Relaxed structures: Pm-3n V3Si(111) on P-3m1 TiTe2(0001)

1 cell of V3Si(111) on 3 of TiTe2(0001), with [10-1] along [1-100]; the film is strained by −0.9% and −0.9% in the plane and +0.8% along its normal. The learned potential PET-MAD placed the film on the substrate, for up to three pairs of terminations. DFT then relaxed up to 6 Å on each side of the interface, with the rest of the substrate held and the rest of the film rigid, and the same atoms of each slab alone.

The interface (9 Si, 12 Te, 6 Ti and 27 V atoms), relaxed in r2SCAN+rVV10:
54
Lattice="0 6.5512 0 -5.6735 -3.2756 0 0 0 35.84" pbc="T T F"
Te -1.898 1.087 6.503
Te -3.789 4.363 6.503
Te -0.006 4.363 6.503
Ti -3.793 -0.014 8.22
Ti -1.902 3.262 8.22
Ti -0.011 6.538 8.22
Te -1.899 -1.093 9.927
Te -3.79 2.182 9.927
Te -0.007 2.182 9.927
Te -3.783 -2.179 13.094
Te -5.672 1.094 13.107
Te -1.889 1.095 13.096
Ti -3.757 0.035 14.759
Ti -0.036 0.003 14.757
Ti -1.879 3.246 14.758
Te -5.519 -1.083 16.517
Te -3.861 2.318 16.519
Te -1.961 5.329 16.517
V -0.409 0.129 18.124
V -3.464 0.298 18.124
V -1.791 2.861 18.123
Si -5.67 1.096 19.072
V -5.205 -1.374 19.346
V -2.369 -1.346 19.349
V -3.764 2.734 19.347
Si -1.888 1.097 20.048
V -4.207 0.229 20.809
V -5.653 2.798 20.809
V -1.479 3.537 20.808
Si -3.779 -2.179 21.45
V -1.908 -0.555 22.096
V -3.308 1.939 22.094
V -0.45 1.906 22.098
Si -5.669 1.097 22.782
V -5.189 -2.993 23.483
V -3.779 -0.548 23.484
V -2.367 3.557 23.482
Si -1.886 1.097 24.164
V -5.665 -0.543 24.824
V -4.251 1.921 24.822
V -1.419 5.187 24.821
Si -3.777 -2.178 25.52
V -3.33 0.257 26.161
V -0.439 0.27 26.16
V -1.895 2.765 26.159
Si -5.669 1.099 26.832
V -5.177 -1.275 27.555
V -3.861 2.71 27.558
V -2.295 5.132 27.556
Si -1.887 1.097 28.039
V -4.199 0.4 28.812
V -1.337 3.446 28.813
V -0.124 5.998 28.816
Si -3.776 -2.175 29.386

The strained slab of Pm-3n V3Si(111) alone (9 Si and 27 V atoms), relaxed in r2SCAN+rVV10:
36
Lattice="0 6.5512 0 -5.6735 -3.2756 0 0 0 25.6" pbc="T T F"
V -0.67 0.201 7.191
V -3.268 0.504 7.192
V -1.712 2.604 7.192
Si -5.665 1.102 7.839
V -5.252 -1.442 8.402
V -2.397 -1.258 8.4
V -3.668 2.732 8.399
Si -1.88 1.103 9.208
V -4.221 0.257 9.742
V -5.65 2.773 9.747
V -1.441 3.551 9.748
Si -3.771 -2.173 10.46
V -1.887 -0.561 11.129
V -3.314 1.94 11.13
V -0.434 1.93 11.128
Si -5.659 1.104 11.781
V -5.18 -2.988 12.481
V -3.77 -0.542 12.482
V -2.357 3.563 12.48
Si -1.877 1.103 13.162
V -5.656 -0.537 13.821
V -4.242 1.927 13.819
V -1.41 5.193 13.818
Si -3.768 -2.172 14.517
V -3.321 0.263 15.159
V -0.43 0.276 15.158
V -1.886 2.771 15.157
Si -5.66 1.105 15.83
V -5.168 -1.27 16.553
V -3.852 2.716 16.556
V -2.285 5.138 16.554
Si -1.878 1.103 17.037
V -4.19 0.405 17.809
V -1.327 3.452 17.811
V -0.115 6.004 17.813
Si -3.767 -2.169 18.383

The interface (9 Si, 12 Te, 6 Ti and 27 V atoms), relaxed in r2SCAN+rVV10:
54
Lattice="0 6.5512 0 -5.6735 -3.2756 0 0 0 38.4" pbc="T T F"
Te -1.898 1.087 7.673
Te -3.789 4.363 7.673
Te -0.006 4.363 7.673
Ti -3.793 -0.014 9.39
Ti -1.902 3.262 9.39
Ti -0.011 6.538 9.39
Te -1.899 -1.093 11.097
Te -3.79 2.182 11.097
Te -0.007 2.182 11.097
Te -5.639 1.131 14.273
Te -1.972 1.09 14.266
Te -3.773 4.282 14.279
Ti -3.852 -0.199 15.944
Ti -0.153 0.128 15.943
Ti -1.706 3.293 15.941
Te -3.797 2.172 17.261
Te -0.013 2.163 17.857
Te -1.905 5.442 17.86
Si -3.796 2.165 19.735
V -3.494 -0.515 20.077
V -0.597 -0.039 20.082
V -1.634 3.773 20.085
Si -0.017 2.165 21.094
V -2.374 1.249 21.435
V -5.302 1.389 21.432
V -3.718 3.857 21.433
Si -1.907 5.441 22.128
V -4.218 -0.268 22.859
V -0.026 0.47 22.861
V -1.481 3.021 22.858
Si -3.799 2.166 23.473
V -1.916 0.547 24.158
V -3.334 4.605 24.157
V -0.469 4.624 24.157
Si -0.015 2.169 24.836
V -3.797 0.538 25.535
V -5.21 2.985 25.536
V -2.387 2.983 25.536
Si -1.908 5.444 26.218
V -4.262 -1.931 26.856
V -1.443 1.344 26.853
V -0.014 3.817 26.853
Si -3.799 2.168 27.555
V -3.324 -0.247 28.244
V -1.944 3.786 28.244
V -0.453 6.242 28.245
Si -0.018 2.169 28.789
V -5.186 1.259 29.611
V -2.318 1.421 29.613
V -3.891 3.825 29.613
Si -1.907 5.445 30.174
V -4.3 -0.458 30.79
V -0.154 0.642 30.791
V -1.277 3.045 30.792

The strained slab of Pm-3n V3Si(111) alone (9 Si and 27 V atoms), relaxed in r2SCAN+rVV10:
36
Lattice="0 6.5512 0 -5.6735 -3.2756 0 0 0 25.6" pbc="T T F"
Si -3.796 2.163 7.18
V -3.429 -0.399 7.785
V -0.517 -0.147 7.785
V -1.759 3.76 7.789
Si -0.012 2.164 8.568
V -2.377 1.271 9.011
V -5.276 1.381 9.012
V -3.729 3.837 9.011
Si -1.902 5.44 9.76
V -4.235 -0.262 10.433
V -0.003 0.485 10.434
V -1.473 2.995 10.431
Si -3.795 2.165 11.094
V -1.906 0.548 11.744
V -3.334 4.608 11.744
V -0.466 4.618 11.745
Si -0.011 2.167 12.43
V -3.793 0.537 13.125
V -5.205 2.983 13.126
V -2.382 2.982 13.126
Si -1.904 5.442 13.808
V -4.258 -1.933 14.446
V -1.439 1.342 14.444
V -0.009 3.815 14.443
Si -3.795 2.167 15.145
V -3.319 -0.248 15.834
V -1.94 3.784 15.834
V -0.449 6.24 15.835
Si -0.013 2.167 16.379
V -5.182 1.257 17.201
V -2.314 1.419 17.203
V -3.886 3.823 17.204
Si -1.903 5.443 17.765
V -4.296 -0.46 18.381
V -0.149 0.641 18.381
V -1.272 3.044 18.383
